Relaxed structures from a DFT study of these cases:
- C in place of one Ni atom in the top plane of the ferromagnetic Ni(100) surface
- C in place of one Ni atom 1.7 Å below the ferromagnetic Ni(100) surface
- C in place of one Ni atom 3.4 Å below the ferromagnetic Ni(100) surface
- C in place of one Ni atom 5.2 Å below the ferromagnetic Ni(100) surface

They can include metastable forms, forms that only their symmetry keeps from distorting, and reference structures, such as a clean host or a free molecule. Many lattices were held, and may come from another functional. Learned potentials proposed many of the starting structures, and made any amorphous part.

A slab (1 C and 62 Ni atoms, net moment 35.8 μB), relaxed in rev-vdW-DF2 with the first 18 atoms held:
63
Lattice="7.4071 0 0 0 7.4071 0 0 0 24" pbc="T T F"
Ni 0 0 5.5
Ni 2.469 0 5.5
Ni 4.938 0 5.5
Ni 0 2.469 5.5
Ni 2.469 2.469 5.5
Ni 4.938 2.469 5.5
Ni 0 4.938 5.5
Ni 2.469 4.938 5.5
Ni 4.938 4.938 5.5
Ni 1.234 1.234 7.246
Ni 3.704 1.234 7.246
Ni 6.173 1.234 7.246
Ni 1.234 3.704 7.246
Ni 3.704 3.704 7.246
Ni 6.173 3.704 7.246
Ni 1.234 6.173 7.246
Ni 3.704 6.173 7.246
Ni 6.173 6.173 7.246
Ni 0 0 8.999
Ni 2.47 0 8.999
Ni 4.938 0 8.998
Ni 0 2.469 9.001
Ni 2.468 2.469 9.001
Ni 4.938 2.469 8.998
Ni 0.001 4.937 9.001
Ni 2.469 4.938 9
Ni 4.938 4.939 8.999
Ni 1.237 1.23 10.749
Ni 3.704 1.233 10.746
Ni 6.171 1.233 10.746
Ni 3.704 3.705 10.746
Ni 6.168 3.706 10.749
Ni 1.236 6.173 10.747
Ni 3.704 6.173 10.75
Ni 6.171 6.173 10.746
Ni 1.235 3.704 10.754
Ni 4.944 0.005 12.501
Ni 7.406 0.002 12.492
Ni 2.47 2.464 12.489
Ni 4.941 2.467 12.491
Ni 7.404 2.465 12.484
Ni 2.47 4.939 12.501
Ni 4.934 4.942 12.504
Ni 7.402 4.939 12.49
Ni 2.474 7.403 12.504
Ni 1.238 1.229 14.243
Ni 3.72 1.232 14.248
Ni 1.238 3.706 14.224
Ni 3.703 3.682 14.238
Ni 6.167 3.707 14.243
Ni 1.214 6.171 14.238
Ni 6.17 6.188 14.248
Ni 6.161 1.222 14.261
Ni 3.726 6.194 14.265
Ni 7.399 0.005 15.92
Ni 0.014 2.482 15.914
Ni 2.484 2.45 15.924
Ni 4.944 2.46 15.92
Ni 7.39 4.952 15.923
Ni 2.451 0.032 16.009
Ni 2.383 4.85 16.038
Ni 4.972 4.919 16.01
C 3.659 6.127 16.152

A slab (1 C and 62 Ni atoms, net moment 36.2 μB), relaxed in rev-vdW-DF2 with the first 18 atoms held:
63
Lattice="7.4071 0 0 0 7.4071 0 0 0 24" pbc="T T F"
Ni 0 0 5.5
Ni 2.469 0 5.5
Ni 4.938 0 5.5
Ni 0 2.469 5.5
Ni 2.469 2.469 5.5
Ni 4.938 2.469 5.5
Ni 0 4.938 5.5
Ni 2.469 4.938 5.5
Ni 4.938 4.938 5.5
Ni 1.234 1.234 7.246
Ni 3.704 1.234 7.246
Ni 6.173 1.234 7.246
Ni 1.234 3.704 7.246
Ni 3.704 3.704 7.246
Ni 6.173 3.704 7.246
Ni 1.234 6.173 7.246
Ni 3.704 6.173 7.246
Ni 6.173 6.173 7.246
Ni 0 0 8.999
Ni 2.469 -0.001 8.997
Ni 4.938 0 8.998
Ni -0.001 2.469 8.997
Ni 2.469 2.469 9.01
Ni 4.939 2.469 8.997
Ni 0 4.938 8.998
Ni 2.469 4.939 8.997
Ni 4.938 4.938 8.998
Ni 1.23 1.23 10.748
Ni 3.708 1.23 10.748
Ni 6.172 1.232 10.748
Ni 1.23 3.708 10.748
Ni 3.708 3.708 10.748
Ni 6.172 3.706 10.748
Ni 1.232 6.172 10.748
Ni 3.706 6.172 10.748
Ni 6.172 6.172 10.75
Ni 2.469 2.469 12.471
Ni 4.94 2.469 12.487
Ni 7.405 2.469 12.487
Ni 2.469 4.94 12.487
Ni 4.956 4.956 12.507
Ni 7.389 4.955 12.507
Ni 2.469 7.405 12.487
Ni 4.955 7.389 12.507
Ni 7.389 7.389 12.507
Ni 1.227 1.228 14.223
Ni 3.71 1.228 14.223
Ni 6.172 1.216 14.217
Ni 1.228 3.71 14.223
Ni 3.71 3.71 14.222
Ni 6.172 3.721 14.217
Ni 1.216 6.172 14.217
Ni 3.721 6.173 14.217
Ni 2.469 2.469 15.896
Ni 4.95 2.469 15.903
Ni 7.395 2.469 15.903
Ni 2.469 4.95 15.903
Ni 2.469 7.395 15.903
Ni 0.022 0.022 15.963
Ni 4.916 0.022 15.963
Ni 0.022 4.916 15.962
Ni 4.916 4.916 15.962
C 6.172 6.173 16.306

A slab (1 C and 62 Ni atoms, net moment 35.6 μB), relaxed in rev-vdW-DF2 with the first 18 atoms held:
63
Lattice="7.4071 0 0 0 7.4071 0 0 0 24" pbc="T T F"
Ni 0 0 5.5
Ni 2.469 0 5.5
Ni 4.938 0 5.5
Ni 0 2.469 5.5
Ni 2.469 2.469 5.5
Ni 4.938 2.469 5.5
Ni 0 4.938 5.5
Ni 2.469 4.938 5.5
Ni 4.938 4.938 5.5
Ni 1.234 1.234 7.246
Ni 3.704 1.234 7.246
Ni 6.173 1.234 7.246
Ni 1.234 3.704 7.246
Ni 3.704 3.704 7.246
Ni 6.173 3.704 7.246
Ni 1.234 6.173 7.246
Ni 3.704 6.173 7.246
Ni 6.173 6.173 7.246
Ni 0 0 8.98
Ni 2.492 0 8.997
Ni 4.915 0 8.997
Ni 0 2.492 8.997
Ni 2.472 2.473 9.002
Ni 4.935 2.472 9.002
Ni 0 4.915 8.997
Ni 2.472 4.935 9.002
Ni 4.934 4.935 9.002
Ni 3.704 1.233 10.779
Ni 1.281 1.28 10.812
Ni 6.126 1.281 10.812
Ni 1.233 3.703 10.778
Ni 3.703 3.704 10.774
Ni 6.174 3.704 10.779
Ni 1.281 6.126 10.812
Ni 6.126 6.126 10.812
Ni 3.703 6.174 10.779
C 0 0 10.878
Ni 2.476 0 12.556
Ni 4.931 0 12.556
Ni 0 2.476 12.556
Ni 2.474 2.474 12.555
Ni 4.932 2.474 12.555
Ni 0 4.931 12.556
Ni 2.474 4.933 12.555
Ni 4.933 4.933 12.555
Ni 1.22 1.22 14.277
Ni 3.703 1.234 14.301
Ni 6.187 1.22 14.276
Ni 1.234 3.704 14.301
Ni 3.703 3.704 14.318
Ni 6.173 3.704 14.301
Ni 1.22 6.187 14.276
Ni 3.703 6.173 14.301
Ni 6.186 6.187 14.277
Ni 0 0 15.971
Ni 2.464 0 15.982
Ni 4.942 0 15.982
Ni 0 2.465 15.982
Ni 2.463 2.464 15.99
Ni 4.943 2.464 15.99
Ni 0 4.943 15.982
Ni 2.463 4.944 15.99
Ni 4.943 4.943 15.99

A slab (1 C and 62 Ni atoms, net moment 35.9 μB), relaxed in rev-vdW-DF2 with the first 18 atoms held:
63
Lattice="7.4071 0 0 0 7.4071 0 0 0 24" pbc="T T F"
Ni 0 0 5.5
Ni 2.469 0 5.5
Ni 4.938 0 5.5
Ni 0 2.469 5.5
Ni 2.469 2.469 5.5
Ni 4.938 2.469 5.5
Ni 0 4.938 5.5
Ni 2.469 4.938 5.5
Ni 4.938 4.938 5.5
Ni 1.234 1.234 7.246
Ni 3.704 1.234 7.246
Ni 6.173 1.234 7.246
Ni 1.234 3.704 7.246
Ni 3.704 3.704 7.246
Ni 6.173 3.704 7.246
Ni 1.234 6.173 7.246
Ni 3.704 6.173 7.246
Ni 6.173 6.173 7.246
Ni 2.475 0.007 8.998
Ni 4.942 0.005 9
Ni 7.397 0.01 8.996
Ni 2.471 2.469 8.997
Ni 4.939 2.468 9
Ni 7.402 2.465 9
Ni 2.473 4.934 8.997
Ni 4.938 4.936 8.997
Ni 7.4 4.932 8.998
Ni 1.225 1.246 10.75
Ni 1.226 3.675 10.737
Ni 3.701 3.706 10.75
Ni 1.211 6.196 10.698
Ni 3.732 6.18 10.737
Ni 6.161 6.182 10.75
Ni 3.714 1.241 10.753
Ni 6.187 1.22 10.773
Ni 6.166 3.693 10.753
Ni 2.503 0.063 12.513
Ni 0.001 2.418 12.511
Ni 2.454 2.48 12.513
Ni 4.944 2.463 12.511
Ni 2.493 4.914 12.513
Ni 7.345 4.904 12.513
Ni 4.927 4.953 12.513
C 1.151 6.256 12.514
Ni 4.989 7.406 12.511
Ni 1.224 1.244 14.291
Ni 3.714 1.239 14.279
Ni 6.186 1.221 14.261
Ni 1.226 3.678 14.302
Ni 3.701 3.706 14.283
Ni 6.168 3.693 14.279
Ni 1.214 6.193 14.34
Ni 3.729 6.181 14.302
Ni 6.163 6.183 14.291
Ni 2.481 0.01 15.983
Ni 4.943 0.01 15.979
Ni 7.39 0.017 15.985
Ni 2.474 2.466 15.978
Ni 4.938 2.469 15.973
Ni 7.397 2.464 15.979
Ni 2.481 4.926 15.985
Ni 4.941 4.933 15.978
Ni 7.397 4.926 15.983

A slab (1 C and 62 Ni atoms, net moment 35.7 μB), relaxed in rev-vdW-DF2 with the first 18 atoms held:
63
Lattice="7.4071 0 0 0 7.4071 0 0 0 24" pbc="T T F"
Ni 0 0 5.5
Ni 2.469 0 5.5
Ni 4.938 0 5.5
Ni 0 2.469 5.5
Ni 2.469 2.469 5.5
Ni 4.938 2.469 5.5
Ni 0 4.938 5.5
Ni 2.469 4.938 5.5
Ni 4.938 4.938 5.5
Ni 1.234 1.234 7.246
Ni 3.704 1.234 7.246
Ni 6.173 1.234 7.246
Ni 1.234 3.704 7.246
Ni 3.704 3.704 7.246
Ni 6.173 3.704 7.246
Ni 1.234 6.173 7.246
Ni 3.704 6.173 7.246
Ni 6.173 6.173 7.246
Ni 2.46 0.011 9.003
Ni 4.95 0.007 9.003
Ni 2.461 2.44 8.991
Ni 4.937 2.47 9.002
Ni 7.4 2.457 9.003
Ni 4.967 4.946 8.991
Ni 7.396 4.947 9.003
Ni 2.447 4.96 8.956
Ni 0.014 7.393 9.02
Ni 1.234 1.18 10.764
Ni 3.691 1.245 10.766
Ni 6.179 1.228 10.763
Ni 1.172 3.669 10.766
Ni 3.726 3.681 10.768
Ni 6.162 3.716 10.766
C 2.383 5.024 10.772
Ni 3.738 6.235 10.766
Ni 6.227 6.173 10.764
Ni 2.459 0.011 12.527
Ni 4.952 0.008 12.525
Ni 2.461 2.438 12.542
Ni 4.938 2.469 12.529
Ni 7.399 2.455 12.525
Ni 4.969 4.946 12.542
Ni 7.396 4.948 12.527
Ni 0.014 7.393 12.504
Ni 2.446 4.961 12.586
Ni 1.23 1.229 14.289
Ni 3.706 1.232 14.291
Ni 6.177 1.23 14.289
Ni 1.227 3.697 14.289
Ni 3.709 3.698 14.29
Ni 6.175 3.701 14.291
Ni 1.222 6.185 14.294
Ni 3.71 6.18 14.289
Ni 6.178 6.177 14.289
Ni 2.47 0.002 15.982
Ni 7.404 0.003 15.99
Ni 0.002 2.468 15.985
Ni 2.47 2.469 15.979
Ni 4.943 2.464 15.974
Ni 2.469 4.938 15.968
Ni 4.938 4.937 15.979
Ni 7.405 4.937 15.982
Ni 4.939 7.405 15.985

A slab (1 C and 62 Ni atoms, net moment 36 μB), relaxed in rev-vdW-DF2 with the first 18 atoms held:
63
Lattice="7.4071 0 0 0 7.4071 0 0 0 24" pbc="T T F"
Ni 0 0 5.5
Ni 2.469 0 5.5
Ni 4.938 0 5.5
Ni 0 2.469 5.5
Ni 2.469 2.469 5.5
Ni 4.938 2.469 5.5
Ni 0 4.938 5.5
Ni 2.469 4.938 5.5
Ni 4.938 4.938 5.5
Ni 1.234 1.234 7.246
Ni 3.704 1.234 7.246
Ni 6.173 1.234 7.246
Ni 1.234 3.704 7.246
Ni 3.704 3.704 7.246
Ni 6.173 3.704 7.246
Ni 1.234 6.173 7.246
Ni 3.704 6.173 7.246
Ni 6.173 6.173 7.246
Ni 0.004 2.469 9.024
Ni 2.465 2.469 9.023
Ni 4.938 2.469 9.017
Ni 4.938 4.942 9.023
Ni 4.938 7.403 9.024
Ni 2.517 0.048 9.067
Ni 7.359 0.048 9.068
Ni 2.517 4.89 9.067
Ni 7.359 4.89 9.067
C 1.234 6.173 9.147
Ni 1.234 1.239 10.807
Ni 3.709 1.24 10.802
Ni 6.167 1.24 10.803
Ni 1.234 3.699 10.807
Ni 3.709 3.698 10.802
Ni 6.167 3.698 10.802
Ni 3.708 6.173 10.807
Ni 6.168 6.173 10.807
Ni 4.938 0 12.538
Ni 0 2.469 12.538
Ni 2.468 2.469 12.537
Ni 4.938 4.939 12.538
Ni 0.016 4.955 12.511
Ni 2.453 4.955 12.51
Ni 0.017 7.391 12.511
Ni 2.453 7.391 12.51
Ni 4.938 2.469 12.555
Ni 1.235 1.23 14.288
Ni 3.696 1.228 14.293
Ni 6.179 1.228 14.293
Ni 1.234 3.709 14.288
Ni 3.696 3.711 14.293
Ni 6.179 3.711 14.293
Ni 1.235 6.173 14.281
Ni 3.698 6.173 14.288
Ni 6.177 6.173 14.288
Ni 0.003 2.469 15.984
Ni 2.466 2.47 15.985
Ni 4.938 2.469 15.964
Ni 0.001 4.941 15.987
Ni 2.467 4.94 15.987
Ni 4.937 4.942 15.984
Ni 0.002 7.406 15.986
Ni 2.467 7.406 15.987
Ni 4.938 7.404 15.984
